Relaxed structures: amorphous Co41Fe28B16Nb15

A learned potential made each cell by melting and quenching, and DFT then relaxed it at 0 K.

A cell of the glass, with its volume free (16 B, 41 Co, 28 Fe and 15 Nb atoms), relaxed in r2SCAN:
100
Lattice="10.4201 0 0 0 10.4201 0 0 0 10.4201" pbc="T T T"
B 2.943 5.918 0.005
Fe 5.341 8.339 0.117
Nb 6.992 0.632 0.158
Co 2.203 2.464 0.336
Nb 4.047 0.525 0.381
Co 7.869 3.643 0.371
Nb 10.365 3.614 0.533
Co 7.875 8.193 0.542
Co 9.616 10.072 0.485
Nb 6.582 5.869 0.873
Co 3.906 4.307 1.28
Nb 1.133 8.145 1.34
Fe 9.688 6.335 1.514
Co 8.837 1.666 1.632
Fe 1.676 5.169 1.592
Fe 4.005 6.724 1.552
Nb 1.344 0.599 1.759
Co 3.506 8.966 2.02
Nb 5.996 2.867 2.127
B 9.353 8.576 2.051
B 1.604 2.888 2.183
Fe 7.683 9.799 2.272
Co 5.371 0.305 2.352
Co 5.823 8.255 2.465
Co 3.45 2.178 2.625
Fe 8.107 4.331 2.727
Fe 7.882 7.128 2.816
B 3.33 0.321 3.122
B 3.567 5.412 3.101
Fe 10.16 2.846 3.18
Co 9.898 10.243 3.288
Fe 5.706 5.58 3.369
Co 1.946 6.617 3.431
B 4.291 3.83 3.565
Co 10.206 5.279 3.603
Co 2.088 4.058 3.666
Co 1.905 9.289 3.747
Fe 10.343 7.71 3.842
Nb 7.766 1.424 3.867
B 6.35 9.801 3.896
Fe 4.081 7.321 4.084
Fe 1.35 1.33 4.177
Fe 5.256 1.447 4.349
Co 4.376 9.642 4.468
Fe 8.355 8.917 4.663
Fe 7.951 6.015 4.824
Co 6.236 7.837 4.775
Co 6.021 3.764 4.864
B 9.839 2.007 5.022
Fe 8.448 3.696 5.1
Co 3.706 5.11 5.21
Nb 3.294 2.465 5.38
Co 0.476 3.636 5.425
Co 1.351 5.764 5.603
Fe 2.235 7.85 5.621
Co 0.243 9.48 5.642
B 9.766 5.29 5.71
Co 8.911 0.576 5.911
Co 6.548 9.959 5.918
Fe 2.415 10.21 6.189
B 7.687 7.381 6.298
Fe 6.649 2.008 6.356
Fe 9.888 7.351 6.38
Co 0.881 1.588 6.453
Co 4.342 8.395 6.546
Nb 5.622 6.152 6.563
Fe 4.651 0.613 6.662
B 6.933 4.082 6.763
Co 2.22 3.851 6.995
Co 9.096 2.64 7.134
Co 8.364 5.401 7.163
Co 8.463 9.011 7.217
Nb 4.683 3.729 7.673
Fe 3.031 6.176 7.678
Nb 0.318 5.19 7.948
Fe 1.422 8.089 7.914
Fe 7.693 0.627 7.972
Nb 10.347 0 8.173
Nb 2.612 1.56 8.313
Fe 5.963 9.564 8.425
B 4.731 7.668 8.477
Co 3.68 9.622 8.469
Co 0.577 2.832 8.592
Fe 7.166 2.774 8.589
Nb 7.176 7.371 8.599
Co 5.226 1.446 8.726
Co 6.829 4.945 8.841
B 9.004 3.842 8.881
B 8.32 9.457 9.286
Co 2.567 4.323 9.357
Co 9.856 7.978 9.361
Co 4.717 5.912 9.474
Co 9.091 1.797 9.595
B 3.896 2.759 9.807
Fe 8.893 5.78 9.765
Co 3.085 7.863 9.865
Fe 1.693 9.799 9.887
B 0.634 1.28 10.023
Co 1.039 6.28 9.995
Co 5.581 3.506 10.205

A cell of the glass, with its volume free (16 B, 41 Co, 28 Fe and 15 Nb atoms), relaxed in r2SCAN:
100
Lattice="10.4214 0 0 0 10.4214 0 0 0 10.4214" pbc="T T T"
Co 2.821 8.643 0.104
Fe 9.22 3.736 0.533
Fe 4.887 7.14 0.479
Fe 8.04 9.843 0.485
Co 2.882 5.921 0.622
Nb 9.447 7.788 0.74
Fe 5.247 9.48 0.679
Co 0.382 1.929 0.909
Co 5.146 4.637 0.869
Fe 2.895 0.482 1.126
Fe 5.131 1.598 1.257
B 6.86 8.326 1.3
Fe 7.937 1.933 1.428
Nb 3.07 3.289 1.369
Co 0.931 4.398 1.508
Fe 6.856 6.291 1.598
Co 1.116 6.881 1.753
Fe 1.21 9.233 2.096
Co 7.221 4.048 2.23
Co 3.399 8.189 2.235
B 5.237 3.41 2.449
Co 9.037 5.794 2.429
Nb 9.552 0.23 2.549
B 4.41 10.148 2.505
B 2.318 5.436 2.627
Fe 9.763 3.186 2.738
Nb 6.711 10.367 2.775
Co 1.476 1.517 2.902
Co 5.521 8.077 2.901
B 6.364 2.204 2.983
Fe 8.034 8.004 3.013
Nb 4.487 5.533 3.231
Co 4.239 1.836 3.463
Co 2.264 3.636 3.734
Fe 10.358 8.009 3.696
Co 2.749 9.946 3.709
Co 8.076 2.173 4.049
Co 2.209 7.297 3.99
Nb 0.441 5.261 4.052
Fe 6.74 6.418 4.331
Co 5.992 3.591 4.388
Co 8.271 4.493 4.435
Co 0.526 10.197 4.545
B 6.479 8.768 4.629
Co 4.818 10.201 4.64
Fe 0.035 2.43 4.818
Co 8.438 9.336 4.814
B 3.933 3.649 4.862
B 9.136 0.726 5.106
Fe 9.026 6.81 5.166
Fe 6.854 0.788 5.426
Nb 2.445 1.627 5.363
Fe 2.731 5.415 5.4
Nb 4.371 7.763 5.396
B 1.385 3.809 5.822
Fe 0.898 6.978 6.075
B 0.213 0.78 6.193
Fe 4.926 2.265 6.158
B 7.697 5.62 6.196
Fe 9.693 4.473 6.261
Nb 5.231 5.23 6.274
Nb 2.187 9.321 6.427
Fe 7.248 3.462 6.596
Co 9.971 8.807 6.558
Nb 7.074 7.917 6.715
Co 9.017 2.033 6.774
Fe 5.153 10.129 6.931
Co 3.211 3.665 7.17
Co 8.204 10.346 7.151
Co 3.022 6.496 7.437
Co 0.848 2.616 7.496
Co 3.199 1.053 7.641
Fe 1.121 5.045 7.675
Co 6.429 1.585 7.866
B 5.431 3.533 7.873
Nb 9.209 6.58 7.965
Fe 0.495 0.149 8.051
Co 6.995 5.372 8.134
Co 5.28 7.114 8.315
Co 3.829 8.773 8.29
Co 9.187 3.965 8.509
Co 6.582 9.609 8.742
Nb 1.204 7.839 8.853
Co 9.067 9.047 8.899
Fe 4.403 5.042 9.046
B 2.298 10.036 9.022
Nb 9.143 1.454 9.354
B 3.423 7.017 9.368
Co 4.29 0.303 9.488
Fe 1.904 1.741 9.516
Co 4.326 2.632 9.469
Co 2.2 4.169 9.51
B 0.378 3.315 9.591
Nb 6.823 3.483 9.792
Co 7.138 7.656 9.771
B 6.215 5.833 9.935
Co 6.586 1.018 10.129
Fe 0.224 5.555 10.075
Co 8.288 5.642 10.247
Fe 0.534 10.073 10.388

A cell of the glass, with its volume free (16 B, 41 Co, 28 Fe and 15 Nb atoms), relaxed in r2SCAN:
100
Lattice="10.4166 0 0 0 10.4166 0 0 0 10.4166" pbc="T T T"
Fe 5.685 2.059 0.145
Nb 5.892 8.223 0.137
Fe 3.897 6.192 0.341
B 5.46 0.055 0.423
Co 2.175 7.871 0.571
B 3.908 9.363 0.689
Co 3.615 1.001 0.842
Nb 3.129 3.504 0.777
Fe 10.199 7.009 0.815
Co 7.431 0.356 1.127
Co 1.37 5.249 1.211
Nb 8.088 3.073 1.323
Fe 5.574 4.173 1.305
Co 1.246 1.372 1.486
Nb 0.174 9.492 1.56
Fe 6.108 6.368 1.924
Fe 8.084 8.327 1.932
Fe 0 3.333 2.093
Co 8.495 5.778 2.112
B 4.617 1.877 2.222
Co 4.146 7.925 2.174
Co 5.244 10.225 2.329
Co 9.197 1.029 2.65
Co 3.744 5.619 2.581
B 6.059 8.411 2.65
B 2.836 1.997 2.734
Co 1.635 7.037 2.677
Nb 2.706 9.818 2.771
Co 6.47 1.95 2.868
B 0.011 5.4 3.075
B 8.945 4.247 3.235
Co 4.356 3.425 3.349
Fe 1.919 4.149 3.287
Co 9.816 7.447 3.292
B 9.453 9.587 3.57
Co 7.396 10.029 3.568
Co 7.31 7.252 3.815
Nb 6.502 4.496 3.955
Nb 0.919 1.421 4.101
Co 4.088 1.099 4.225
B 0.011 3.895 4.195
Co 5.143 6.778 4.223
Co 2.954 7.568 4.427
B 2.847 2.671 4.465
Fe 8.672 2.682 4.473
Co 0.781 8.842 4.477
Nb 5.278 9.23 4.756
Co 3.53 5.187 4.877
Nb 8.862 5.608 5.042
Fe 1.049 6.138 4.973
Fe 6.491 1.514 5.138
Fe 8.593 8.491 5.172
Fe 9.099 0.443 5.294
Co 2.79 9.714 5.417
Fe 1.595 3.823 5.706
Nb 4.355 3.101 6.189
Co 6.738 7.359 6.198
Fe 6.944 3.676 6.303
Fe 2.329 1.493 6.371
Co 5.418 5.433 6.372
B 8.209 2.015 6.533
B 8.941 3.726 6.486
Co 4.125 7.451 6.467
Co 0.6 10.123 6.493
Co 7.215 10.078 6.497
Co 4.593 0.475 6.646
Fe 10.364 2.237 6.558
Co 9.967 7.396 6.693
Co 1.812 7.77 6.732
B 9.186 9.289 6.974
Co 2.821 5.54 7.06
Co 0.099 4.882 7.245
Fe 5.505 8.923 7.656
Co 2.716 9.859 7.717
Nb 7.832 5.457 7.777
Fe 8.924 0.582 8.041
Nb 6.27 1.859 7.962
Fe 1.895 3.427 8.094
Co 7.841 8.219 8.139
Fe 9.02 3.006 8.514
Co 5.609 6.708 8.513
Fe 0.897 1.148 8.555
Fe 3.55 1.794 8.645
Nb 4.585 4.366 8.789
Nb 0.381 8.897 8.828
Fe 9.649 6.764 8.893
Fe 3.401 7.888 8.89
Co 4.485 10.231 9.209
Nb 1.601 5.865 9.251
Fe 7.01 10.258 9.313
Co 7.038 3.945 9.676
B 7.745 1.814 9.761
B 2.078 1.738 10.123
Co 2.115 10.075 10.139
Fe 0.614 3.207 10.152
Co 9.45 4.838 10.182
Co 8.74 8.882 10.226
B 5.888 5.678 10.272
Co 9.549 0.943 10.391
Fe 7.776 6.478 10.384

A cell of the glass, with its volume free (16 B, 41 Co, 28 Fe and 15 Nb atoms), relaxed in r2SCAN:
100
Lattice="10.42 0 0 0 10.42 0 0 0 10.42" pbc="T T T"
Fe 2.707 6.504 0.058
Fe 9.464 10.413 0.324
Co 10.353 2.79 0.54
B 7.42 10.307 0.47
Co 1.236 0.653 0.666
Co 2.068 4.415 0.71
Fe 0.231 6.637 0.729
Co 6.304 3.532 0.914
Co 6.474 6.307 0.879
Co 8.183 1.943 0.988
Co 3.671 2.552 1.2
Nb 8.56 4.806 1.224
Fe 4.396 4.933 1.226
Co 5.991 8.916 1.253
Nb 5.688 1.126 1.424
Nb 8.319 8.092 1.351
Co 4.394 7.328 1.585
Nb 3.261 9.8 1.611
Fe 0.519 8.991 1.859
Fe 1.541 2.389 2.162
B 9.618 3.031 2.4
Fe 0.502 4.666 2.393
Co 9.837 0.979 2.509
Nb 2.125 6.792 2.593
Co 7.71 10.358 2.595
B 5.134 3.199 2.683
B 6.242 7.217 2.712
Co 6.412 4.908 2.979
Co 9.826 6.847 2.997
B 7.802 6.381 3.099
Co 1.561 0.436 3.298
Nb 7.525 2.667 3.309
Co 5.288 9.724 3.366
Fe 3.966 1.5 3.468
Nb 2.861 4.009 3.542
Co 4.392 5.953 3.483
B 1.979 8.922 3.519
Fe 8.907 4.657 3.787
Co 7.491 8.279 3.967
Co 10.062 9.292 4.02
B 3.347 9.999 4.017
Nb 0.043 2.605 4.529
Co 3.62 8.031 4.541
Co 5.943 1.43 4.65
Co 0.787 5.155 4.645
Co 8.554 0.727 4.691
Fe 5.067 3.748 4.842
Fe 1.025 7.471 4.772
B 6.767 9.954 4.817
B 5.664 8.468 4.935
Fe 6.041 6.414 5.02
Co 2.441 1.878 5.159
Nb 8.885 6.743 5.425
Co 3.057 5.882 5.5
Fe 7.363 4.416 5.583
Co 4.636 10.021 5.731
B 9.562 4.401 5.79
Nb 1.831 9.823 5.781
Fe 9.096 9.503 6.218
Co 0.096 1.062 6.448
Fe 2.733 3.739 6.512
Fe 7.085 0.665 6.598
B 0.186 7.988 6.65
Fe 6.952 8.579 6.587
Co 8.619 2.56 6.685
Co 0.55 5.823 6.829
Co 2.144 7.67 6.912
Nb 4.634 1.778 7.009
Fe 4.883 4.938 6.989
Nb 4.572 7.667 7.032
Fe 0.501 3.399 7.329
Co 6.575 3.444 7.509
Fe 6.878 6.274 7.468
B 8.878 0.689 7.612
Fe 2.157 1.421 7.647
Fe 8.873 4.981 7.691
Co 8.955 7.675 7.821
Fe 3.222 9.711 7.987
Co 5.603 9.921 8.05
Fe 2.531 5.45 8.206
Nb 0.459 9.675 8.353
Co 0.651 7.048 8.814
B 2.776 7.676 8.759
Co 10.036 1.7 8.934
Co 8.156 9.656 8.909
Nb 6.993 1.579 9.165
Nb 4.323 3.557 9.296
Fe 4.729 6.298 9.342
Co 6.592 7.831 9.284
Co 8.58 3.525 9.424
Fe 6.633 4.846 9.402
Co 0.363 4.772 9.474
B 2.47 0.172 9.646
Co 4.286 0.98 9.601
Fe 1.944 2.542 9.691
Fe 8.641 6.439 9.671
Co 4.275 8.681 9.873
B 9.887 8.355 10.013
B 5.939 9.998 9.993
Co 1.724 8.7 10.252
